Relaxed structures: P63/mmc MoS2(0001) on Fm-3m PbTe(100)

12 cells of MoS2(0001) on 5 of PbTe(100), with [11-20] along [001]; the film is strained by +2.5% and −1.4% in the plane and +0.4% along its normal. The learned potential PET-MAD placed the film on the substrate, for up to three pairs of terminations. DFT then relaxed up to 6 Å on each side of the interface, with the rest of the substrate held and the rest of the film rigid, and the same atoms of each slab alone.

The interface (48 Mo, 35 Pb, 96 S and 35 Te atoms), relaxed in r2SCAN+rVV10:
214
Lattice="4.6017 4.6017 0 -13.8051 9.2034 0 0 0 57.6" pbc="T T F"
Te -2.306 2.303 6.562
Te 2.296 2.303 6.562
Te -6.907 6.905 6.562
Te -2.306 6.905 6.562
Te -6.907 11.506 6.562
Pb -0.006 0.011 6.712
Pb -4.607 4.613 6.712
Pb -0.006 4.613 6.712
Pb -9.209 9.214 6.712
Pb -4.607 9.214 6.712
Pb -2.298 2.302 9.684
Pb 2.304 2.302 9.684
Pb -6.9 6.903 9.684
Pb -2.298 6.903 9.684
Pb -6.9 11.505 9.684
Te -4.602 4.597 9.783
Te 0 4.597 9.783
Te -9.204 9.199 9.783
Te -4.602 9.199 9.783
Te -9.204 13.801 9.783
Pb 0 0 13.077
Te -2.301 2.301 13.077
Te 2.301 2.301 13.077
Pb -4.602 4.602 13.077
Pb 0 4.602 13.077
Te -6.902 6.902 13.077
Te -2.301 6.902 13.077
Pb -9.203 9.203 13.077
Pb -4.602 9.203 13.077
Te -6.902 11.504 13.077
Te 0 0 16.331
Pb -2.301 2.301 16.331
Pb 2.301 2.301 16.331
Te -4.602 4.602 16.331
Te 0 4.602 16.331
Pb -6.902 6.902 16.331
Pb -2.301 6.902 16.331
Te -9.203 9.203 16.331
Te -4.602 9.203 16.331
Pb -6.902 11.504 16.331
Pb 0 0 19.585
Te -2.301 2.301 19.585
Te 2.301 2.301 19.585
Pb -4.602 4.602 19.585
Pb 0 4.602 19.585
Te -6.902 6.902 19.585
Te -2.301 6.902 19.585
Pb -9.203 9.203 19.585
Pb -4.602 9.203 19.585
Te -6.902 11.504 19.585
Pb -2.292 2.307 22.936
Te -4.618 4.583 22.886
Te 0.007 4.606 22.893
Pb -6.904 6.899 22.938
Pb -2.321 6.883 22.931
Te -9.206 9.197 22.901
Te -4.604 9.2 22.899
Pb -11.519 11.483 22.936
Pb -6.905 11.498 22.94
Te -9.218 13.787 22.893
Te -2.272 2.326 26.039
Pb -4.61 4.599 25.983
Pb -0.007 4.591 25.988
Te -6.901 6.909 26.041
Te -2.342 6.87 26.03
Pb -9.207 9.196 25.999
Pb -4.622 9.19 25.995
Te -11.529 11.463 26.038
Te -6.901 11.502 26.046
Pb -9.211 13.79 25.99
S 0.049 0.978 29.422
S 2.359 3.292 29.441
S -0.704 4.046 29.441
S -3.768 4.795 29.43
S -6.829 5.548 29.42
S -4.528 7.864 29.403
S -7.604 8.64 29.387
S -10.678 9.412 29.397
S -5.295 10.932 29.395
S -8.39 11.711 29.402
S 1.584 6.329 29.462
S -1.451 7.101 29.456
Mo -6.321 7.35 30.947
Mo -9.386 8.119 30.942
Mo -7.087 10.422 30.941
Mo 0.586 2.752 30.982
Mo -2.486 3.513 30.991
Mo -5.55 4.283 30.995
Mo 2.883 5.053 31
Mo -0.184 5.817 31.016
Mo -3.248 6.586 30.975
Mo -12.457 8.884 30.954
Mo -4.018 9.649 30.962
Mo -10.157 11.188 30.965
S 0.079 0.962 32.526
S 2.37 3.26 32.536
S -0.704 4.024 32.544
S -3.769 4.812 32.534
S -6.848 5.584 32.518
S -1.482 7.11 32.549
S -4.55 7.875 32.508
S -7.607 8.642 32.491
S -10.67 9.396 32.501
S -5.31 10.943 32.496
S -8.367 11.701 32.503
S 1.602 6.339 32.557
S 0.603 2.729 35.624
S -2.465 3.496 35.624
S -5.532 4.263 35.624
S 2.904 5.03 35.624
S -0.164 5.797 35.624
S -3.232 6.564 35.624
S -6.299 7.331 35.624
S -9.367 8.098 35.624
S -12.435 8.865 35.624
S -3.999 9.632 35.624
S -7.066 10.399 35.624
S -10.134 11.166 35.624
Mo 0.085 0.947 37.176
Mo 2.385 3.248 37.176
Mo -0.682 4.015 37.176
Mo -3.75 4.782 37.176
Mo -6.818 5.549 37.176
Mo 1.618 6.316 37.176
Mo -1.449 7.083 37.176
Mo -4.517 7.849 37.176
Mo -7.585 8.617 37.176
Mo -10.653 9.383 37.176
Mo -5.284 10.917 37.176
Mo -8.352 11.684 37.176
S 0.603 2.729 38.727
S -2.465 3.496 38.727
S -5.533 4.263 38.727
S 2.904 5.029 38.727
S -0.164 5.796 38.727
S -3.232 6.563 38.727
S -6.3 7.33 38.727
S -9.367 8.097 38.727
S -12.435 8.864 38.727
S -3.999 9.631 38.727
S -7.067 10.398 38.727
S -10.134 11.165 38.727
S 0.088 0.944 41.848
S 2.389 3.245 41.848
S -0.679 4.012 41.848
S -3.747 4.779 41.848
S -6.815 5.546 41.848
S 1.622 6.313 41.848
S -1.446 7.08 41.848
S -4.514 7.847 41.848
S -7.582 8.614 41.848
S -10.649 9.381 41.848
S -5.281 10.915 41.848
S -8.349 11.682 41.848
Mo 0.606 2.726 43.399
Mo -2.462 3.493 43.399
Mo -5.53 4.26 43.399
Mo 2.907 5.027 43.399
Mo -0.161 5.794 43.399
Mo -3.229 6.561 43.399
Mo -6.297 7.328 43.399
Mo -9.364 8.095 43.399
Mo -12.432 8.861 43.399
Mo -3.996 9.628 43.399
Mo -7.064 10.395 43.399
Mo -10.131 11.162 43.399
S 0.087 0.944 44.951
S 2.388 3.245 44.951
S -0.679 4.012 44.951
S -3.747 4.779 44.951
S -6.815 5.546 44.951
S 1.621 6.313 44.951
S -1.446 7.08 44.951
S -4.514 7.847 44.951
S -7.582 8.614 44.951
S -10.65 9.381 44.951
S -5.281 10.915 44.951
S -8.349 11.682 44.951
S 0.596 2.738 47.999
S -2.472 3.505 47.999
S -5.54 4.272 47.999
S 2.897 5.038 47.999
S -0.171 5.805 47.999
S -3.239 6.572 47.999
S -6.307 7.339 47.999
S -9.375 8.106 47.999
S -12.442 8.873 47.999
S -4.006 9.64 47.999
S -7.074 10.407 47.999
S -10.142 11.174 47.999
Mo 0.076 0.955 49.55
Mo 2.377 3.255 49.55
Mo -0.691 4.022 49.55
Mo -3.758 4.789 49.55
Mo -6.826 5.556 49.55
Mo 1.61 6.323 49.55
Mo -1.458 7.09 49.55
Mo -4.525 7.857 49.55
Mo -7.593 8.624 49.55
Mo -10.661 9.391 49.55
Mo -5.292 10.925 49.55
Mo -8.36 11.692 49.55
S 0.596 2.737 51.101
S -2.472 3.504 51.101
S -5.54 4.271 51.101
S 2.897 5.038 51.101
S -0.171 5.805 51.101
S -3.239 6.572 51.101
S -6.307 7.339 51.101
S -9.375 8.106 51.101
S -12.442 8.873 51.101
S -4.006 9.64 51.101
S -7.074 10.407 51.101
S -10.141 11.174 51.101

The strained slab of P63/mmc MoS2(0001) alone (48 Mo and 96 S atoms), relaxed in r2SCAN+rVV10:
144
Lattice="4.6017 4.6017 0 -13.8051 9.2034 0 0 0 35.84" pbc="T T F"
S 0.062 0.968 7.088
S 2.363 3.268 7.088
S -0.705 4.035 7.088
S -3.773 4.802 7.088
S -6.841 5.569 7.088
S 1.595 6.336 7.088
S -1.472 7.103 7.088
S -4.54 7.87 7.088
S -7.607 8.637 7.088
S -10.675 9.404 7.088
S -5.307 10.938 7.088
S -8.374 11.705 7.088
Mo 0.582 2.749 8.636
Mo -2.486 3.516 8.636
Mo -5.554 4.283 8.636
Mo 2.882 5.05 8.636
Mo -0.185 5.817 8.636
Mo -3.253 6.584 8.636
Mo -6.321 7.351 8.636
Mo -9.389 8.117 8.636
Mo -12.456 8.884 8.636
Mo -4.02 9.651 8.636
Mo -7.088 10.418 8.636
Mo -10.156 11.185 8.636
S 0.061 0.968 10.185
S 2.362 3.268 10.185
S -0.706 4.035 10.185
S -3.773 4.802 10.185
S -6.841 5.569 10.185
S 1.595 6.337 10.185
S -1.472 7.103 10.185
S -4.54 7.87 10.185
S -7.608 8.637 10.185
S -10.676 9.404 10.185
S -5.307 10.938 10.185
S -8.375 11.705 10.185
S 0.573 2.754 13.257
S -2.495 3.521 13.257
S -5.562 4.288 13.257
S 2.874 5.055 13.257
S -0.194 5.822 13.257
S -3.261 6.589 13.257
S -6.329 7.356 13.257
S -9.397 8.123 13.257
S -12.465 8.89 13.257
S -4.028 9.657 13.257
S -7.096 10.424 13.257
S -10.164 11.191 13.257
Mo 0.055 0.972 14.808
Mo 2.356 3.273 14.808
Mo -0.712 4.04 14.808
Mo -3.78 4.807 14.808
Mo -6.848 5.574 14.808
Mo 1.589 6.341 14.808
Mo -1.479 7.108 14.808
Mo -4.547 7.875 14.808
Mo -7.615 8.642 14.808
Mo -10.683 9.409 14.808
Mo -5.314 10.942 14.808
Mo -8.382 11.709 14.808
S 0.573 2.754 16.36
S -2.495 3.521 16.36
S -5.563 4.288 16.36
S 2.874 5.055 16.36
S -0.194 5.822 16.36
S -3.262 6.588 16.36
S -6.33 7.355 16.36
S -9.397 8.122 16.36
S -12.465 8.889 16.36
S -4.029 9.656 16.36
S -7.096 10.423 16.36
S -10.164 11.19 16.36
S 0.058 0.969 19.48
S 2.359 3.27 19.48
S -0.709 4.037 19.48
S -3.777 4.804 19.48
S -6.845 5.571 19.48
S 1.592 6.338 19.48
S -1.476 7.105 19.48
S -4.544 7.872 19.48
S -7.612 8.639 19.48
S -10.679 9.406 19.48
S -5.311 10.94 19.48
S -8.378 11.707 19.48
Mo 0.576 2.751 21.032
Mo -2.492 3.518 21.032
Mo -5.56 4.285 21.032
Mo 2.877 5.052 21.032
Mo -0.191 5.819 21.032
Mo -3.259 6.586 21.032
Mo -6.327 7.353 21.032
Mo -9.394 8.12 21.032
Mo -12.462 8.887 21.032
Mo -4.026 9.653 21.032
Mo -7.093 10.421 21.032
Mo -10.161 11.187 21.032
S 0.058 0.97 22.583
S 2.358 3.27 22.583
S -0.709 4.037 22.583
S -3.777 4.804 22.583
S -6.845 5.571 22.583
S 1.591 6.338 22.583
S -1.476 7.105 22.583
S -4.544 7.872 22.583
S -7.612 8.639 22.583
S -10.68 9.406 22.583
S -5.311 10.94 22.583
S -8.379 11.707 22.583
S 0.566 2.763 25.631
S -2.502 3.53 25.631
S -5.57 4.297 25.631
S 2.867 5.064 25.631
S -0.201 5.831 25.631
S -3.269 6.598 25.631
S -6.337 7.364 25.631
S -9.405 8.131 25.631
S -12.472 8.898 25.631
S -4.036 9.665 25.631
S -7.104 10.432 25.631
S -10.172 11.199 25.631
Mo 0.046 0.98 27.183
Mo 2.347 3.28 27.183
Mo -0.721 4.048 27.183
Mo -3.788 4.814 27.183
Mo -6.856 5.581 27.183
Mo 1.58 6.348 27.183
Mo -1.487 7.115 27.183
Mo -4.555 7.882 27.183
Mo -7.623 8.649 27.183
Mo -10.691 9.416 27.183
Mo -5.322 10.95 27.183
Mo -8.39 11.717 27.183
S 0.566 2.762 28.734
S -2.502 3.529 28.734
S -5.57 4.296 28.734
S 2.867 5.063 28.734
S -0.201 5.83 28.734
S -3.269 6.597 28.734
S -6.337 7.364 28.734
S -9.404 8.131 28.734
S -12.472 8.898 28.734
S -4.036 9.665 28.734
S -7.104 10.432 28.734
S -10.171 11.199 28.734
